Relaxed structures from a DFT study of Al on Ga's site next to N on O's site in InGaZnO4 (P2/m); Ga and Zn ordered in rows, on the O site with 2 Ga and 2 Zn at a mean 1.99 Å

They can include metastable forms, forms that only their symmetry keeps from distorting, and reference structures, such as a clean host or a free molecule. Many lattices were held, and may come from another functional. Learned potentials proposed many of the starting structures, and made any amorphous part.

A supercell with the defect (1 Al, 23 Ga, 24 In, 1 N, 95 O and 24 Zn atoms, charge +2, net moment 1 μB), relaxed in HSE06:
168
Lattice="-6.6269 -7.6318 8.5523 -6.6422 7.5823 -8.6074 -3.3892 -9.5682 -8.6349" pbc="T T T"
O -10.033 -1.887 -14.921
Ga -8.4 -2.874 -14.716
O -9.301 0.345 -13.358
O -13.332 -5.802 -12.868
O -6.717 -5.776 -12.816
O -8.407 -2.901 -12.769
O -10.021 -5.792 -12.692
O -11.618 -2.914 -12.645
O -8.255 2.862 -12.607
In -11.696 -4.877 -11.688
In -8.354 -4.862 -11.701
In -6.683 -1.958 -11.656
In -9.999 -2.119 -11.496
In -8.195 0.974 -11.521
O -11.744 -6.791 -10.689
O -6.726 -3.883 -10.68
O -8.41 -0.991 -10.712
O -8.359 -6.748 -10.571
O -10.014 -3.988 -10.519
Zn -5.111 -6.702 -8.801
Zn -11.701 -6.746 -8.703
Zn -6.682 -3.88 -8.688
Zn -8.328 -1.016 -8.672
Ga -13.395 -9.578 -8.627
Ga -8.38 -6.747 -8.628
Ga -10.014 -3.919 -8.568
Ga -11.653 -1.036 -8.608
Ga -5.02 -1.024 -8.576
O -10.047 -2.023 -8.515
Ga -6.651 1.867 -8.545
O -6.761 -7.715 -8.437
O -8.39 -4.873 -8.394
O -8.264 0.93 -8.358
O -6.713 3.757 -8.376
O -13.501 -7.672 -8.339
O -9.988 -7.648 -8.32
O -11.629 -4.823 -8.297
O -4.977 -4.825 -8.284
O -6.632 -1.948 -8.311
O -13.417 -9.585 -6.45
Al -3.508 -7.728 -6.542
O -10.032 -3.881 -6.474
O -11.665 -1.054 -6.514
O -6.706 1.842 -6.455
O -8.354 4.711 -6.451
O -9.967 -9.551 -6.375
O -6.745 -9.6 -6.45
O -8.39 -6.762 -6.449
O -3.39 -3.929 -6.413
O -13.252 -3.844 -6.372
O -8.261 -0.972 -6.378
O -5.049 -1.037 -6.447
O -9.898 1.881 -6.37
O -4.958 -6.754 -6.329
O -11.608 -6.699 -6.344
O -6.587 -3.843 -6.325
O -4.945 4.812 -6.292
Ga -8.35 -10.516 -6.186
Ga -9.991 -7.675 -6.152
Zn -11.694 -10.521 -6.092
Ga -11.632 -4.812 -6.145
Zn -8.319 -4.82 -6.073
Ga -4.996 -4.848 -6.12
Ga -6.646 -1.957 -6.14
Zn -3.341 -1.964 -6.066
Ga -8.291 0.906 -6.144
Zn -4.991 0.91 -6.058
Zn -5.063 -10.526 -6.036
Zn -13.297 -7.667 -6.018
Zn -6.705 -7.68 -6.044
Zn -9.964 -1.954 -6.041
Zn -6.65 3.788 -6.044
N -15.271 -6.915 -5.947
O -10.015 -13.363 -4.175
O -8.347 -10.503 -4.233
O -9.979 -7.68 -4.209
O -11.622 -4.798 -4.21
O -5.013 -4.849 -4.175
O -13.27 -1.945 -4.236
O -6.672 -1.934 -4.201
O -8.295 0.897 -4.211
O -11.638 -10.518 -4.103
O -8.307 -4.785 -4.087
O -9.939 -1.918 -4.073
O -3.324 -1.93 -4.081
O -11.593 0.901 -4.147
O -4.985 0.93 -4.076
O -13.22 -7.659 -4.042
O -6.615 -7.627 -4.049
In -8.357 -12.413 -3.211
In -9.944 1.851 -3.171
In -11.672 -12.441 -3.143
In -9.996 -9.586 -3.075
In -6.683 -9.572 -3.086
In -11.591 -6.714 -3.072
In -8.346 -6.706 -3.092
In -13.254 -3.819 -3.077
In -9.968 -3.839 -3.068
In -6.68 -3.816 -3.093
In -3.334 -3.832 -3.073
In -11.617 -0.981 -3.1
In -4.995 -0.984 -3.08
In -1.685 -0.973 -3.084
In -3.337 1.875 -3.091
In -8.312 -0.977 -3.041
In -6.642 1.866 -3.049
In -5.123 -6.625 -2.913
O -11.685 -14.38 -2.187
O -8.37 -14.341 -2.133
O -6.733 -11.51 -2.096
O -8.342 -8.628 -2.089
O -9.983 -5.754 -2.072
O -3.363 -5.81 -2.11
O -11.633 -2.873 -2.072
O -5.015 -2.915 -2.083
O -6.663 -0.048 -2.056
O -9.976 -11.527 -1.974
O -11.631 -8.641 -1.958
O -4.956 -8.57 -2.007
O -3.327 -0.021 -1.959
O -13.209 -5.719 -1.937
O -6.733 -5.698 -1.913
O -8.313 -2.873 -1.941
O -1.674 -2.852 -1.928
O -9.985 0.014 -1.937
Ga -8.365 -14.34 -0.312
Zn -6.684 -11.495 -0.106
Zn -8.328 -8.632 -0.103
Zn -9.987 -5.749 -0.088
Zn -3.335 -5.741 -0.078
Zn -11.635 -2.876 -0.083
Zn -4.998 -2.873 -0.098
Zn -6.654 -0.019 -0.069
Ga -10.003 -11.534 -0.031
Ga -6.7 -5.735 0.028
Ga -8.343 -2.869 0.001
Ga -1.687 -2.866 0.009
Ga -3.343 -0.023 -0.02
O -5.071 -6.725 0.128
O -9.936 -15.244 0.212
O -10.034 -9.657 0.178
O -6.607 -9.551 0.234
O -11.681 -6.769 0.182
O -6.722 -3.845 0.215
O -8.398 -0.976 0.197
O -1.728 -0.977 0.199
O -8.399 -12.575 0.257
O -8.287 -6.69 0.3
O -9.939 -3.805 0.293
O -3.289 -3.803 0.289
O -11.608 -0.924 0.314
O -4.936 -0.938 0.305
O -6.691 -5.772 2.127
O -8.365 -2.88 2.136
O -8.246 -8.595 2.215
O -9.915 -5.701 2.233
O -4.911 -2.829 2.267
Ga -6.634 -9.544 2.439
Ga -8.311 -6.701 2.397
Ga -9.96 -3.815 2.43
Ga -3.304 -3.809 2.431
Zn -4.977 -6.691 2.487
Zn -6.649 -3.806 2.475
Zn -8.294 -12.404 2.578
O -8.323 -6.712 4.334
In -6.659 -5.738 5.369
O -6.668 -7.613 6.453
Zn -6.655 -7.689 8.389
